Relaxed surfaces of NaZr2N3 (P-3m1)

Miller indices refer to the conventional cell with roughly a = 3.3 Å, c = 8.1 Å. A slab's termination, or an adsorbate's site, needn't be the most stable one. Unless it was free, the lattice is the bulk crystal's, which may come from another functional.

A (0001) slab (12 N, 4 Na and 8 Zr atoms), relaxed in r2SCAN:
24
Lattice="3.2779 0 0 0 5.6775 0 0 0 31.6791" pbc="T T F"
Na 0 0.056 7.808
N 1.639 4.767 9.234
N 0 1.861 9.314
Zr 0 3.755 10.183
Zr 1.639 0.963 10.294
N 1.639 2.853 11.656
N 0 5.671 11.693
Zr 0 1.898 13.12
Zr 1.639 4.732 13.094
N 1.639 0.952 14.083
N 0 3.784 14.083
Na 1.639 2.844 15.843
Na 0 5.672 15.836
N 0 1.887 17.596
N 1.639 4.732 17.596
Zr 1.639 0.941 18.559
Zr 0 3.784 18.585
N 1.639 2.845 19.986
N 0 5.664 20.023
Zr 0 1.875 21.385
Zr 1.639 4.761 21.496
N 1.639 0.978 22.365
N 0 3.749 22.445
Na 1.639 2.783 23.871

A (0001) slab (6 N, 2 Na and 4 Zr atoms), relaxed in r2SCAN with the first 4 atoms held:
12
Lattice="3.2779 0 0 -1.639 2.8388 0 0 0 29.9181" pbc="T T F"
N 1.639 0.946 12.318
Na 0 0 14.079
N 0 1.893 15.84
Zr 1.639 0.946 16.815
N 0 1.893 7.62
Zr 1.639 0.946 8.397
N 0 0 9.965
Zr 0 1.893 11.29
N 0 0 18.282
Zr 0 1.893 19.677
N 1.639 0.946 20.693
Na 0 0 22.372

A (01-12) slab (15 N, 5 Na and 10 Zr atoms), relaxed in r2SCAN:
30
Lattice="3.2779 0 0 0 10.0887 0 0 0 24.804" pbc="T T F"
Na 0 3.505 7.523
N 1.639 5.491 7.567
Zr 0 6.695 7.782
N 1.639 8.559 7.818
Zr 0 0.01 7.894
N 1.639 1.419 7.926
N 0 6.978 9.889
N 0 0.001 10.005
Zr 1.639 1.771 9.992
Na 1.639 5.015 10.03
Zr 1.639 8.299 10.09
N 0 3.071 10.277
N 1.639 8.65 12.186
N 1.639 1.598 12.402
Zr 0 3.298 12.383
Na 0 6.642 12.402
Zr 0 9.986 12.421
N 1.639 4.633 12.618
N 0 0.124 14.527
Zr 1.639 4.985 14.714
Zr 1.639 1.424 14.812
N 0 3.194 14.799
Na 1.639 8.269 14.774
N 0 6.306 14.915
N 1.639 1.776 16.878
Zr 0 3.185 16.91
N 1.639 4.725 16.986
Zr 0 6.589 17.022
N 1.639 7.793 17.237
Na 0 9.779 17.281

A (01-13) slab (36 N, 12 Na and 24 Zr atoms), relaxed in r2SCAN:
72
Lattice="6.5558 0 0 -1.639 11.9195 0 0 0 26.9169" pbc="T T F"
Na -0.001 2.518 7.391
N 1.606 0.914 8.113
N 4.949 0.914 8.113
Zr 4.916 11.436 8.391
Zr 1.639 11.512 8.35
N 0.01 9.942 8.604
N 3.268 9.941 8.602
Zr 4.917 8.135 8.946
Zr 1.639 8.151 8.943
N 0.001 6.906 8.961
N 3.277 6.915 8.98
Na 1.669 5.058 9.414
Na 4.885 5.052 9.414
Zr 1.652 1.739 10.038
Zr 4.904 1.739 10.04
N 0 3.078 10.007
N 3.277 3.075 10.084
N 3.278 0.004 10.416
N 4.917 11.894 10.446
N 1.638 8.836 10.95
Zr 0.001 10.173 10.883
Zr 3.277 10.173 10.885
N 4.918 8.836 10.951
Na 0.002 6.934 11.491
Na 3.276 6.94 11.499
Zr 0.003 3.707 12.075
Zr 3.275 3.704 12.097
N 1.635 5.058 12.096
N 4.921 5.057 12.1
N 1.632 2.041 12.435
N 4.924 2.038 12.427
Zr 0.001 0.383 12.803
Zr 3.277 0.383 12.811
N 0.003 10.942 12.855
N 3.275 10.943 12.855
Na 1.637 9.003 13.459
Na 4.918 9.001 13.458
Zr 1.638 5.702 14.114
Zr 4.918 5.702 14.105
N -0.003 7.062 14.062
N 3.281 7.062 14.062
N 0.007 4.044 14.481
N 3.271 4.047 14.49
N 0.004 1.027 14.82
N 3.274 1.028 14.816
Zr 1.636 2.378 14.841
Zr 4.92 2.381 14.82
Na -0.002 11.07 15.426
Na 3.28 11.064 15.418
Zr -0.001 7.831 16.034
Zr 3.279 7.831 16.032
N 1.638 9.169 15.966
N 4.918 9.168 15.967
N 1.639 6.11 16.471
N 4.917 6.081 16.5
N 4.918 3.009 16.832
N 1.639 3.006 16.91
Zr -0.013 4.346 16.879
Zr 3.291 4.345 16.877
Na -0.03 1.027 17.503
Na 3.309 1.033 17.502
N 3.279 11.089 17.937
Zr 1.638 9.869 17.971
Zr 4.917 9.853 17.974
N -0.001 11.098 17.956
N -0.01 8.062 18.313
N 3.288 8.063 18.315
Zr 1.64 6.568 18.526
Zr 4.917 6.493 18.567
N 0.033 5.171 18.804
N 3.246 5.171 18.804
Na 1.639 3.566 19.526
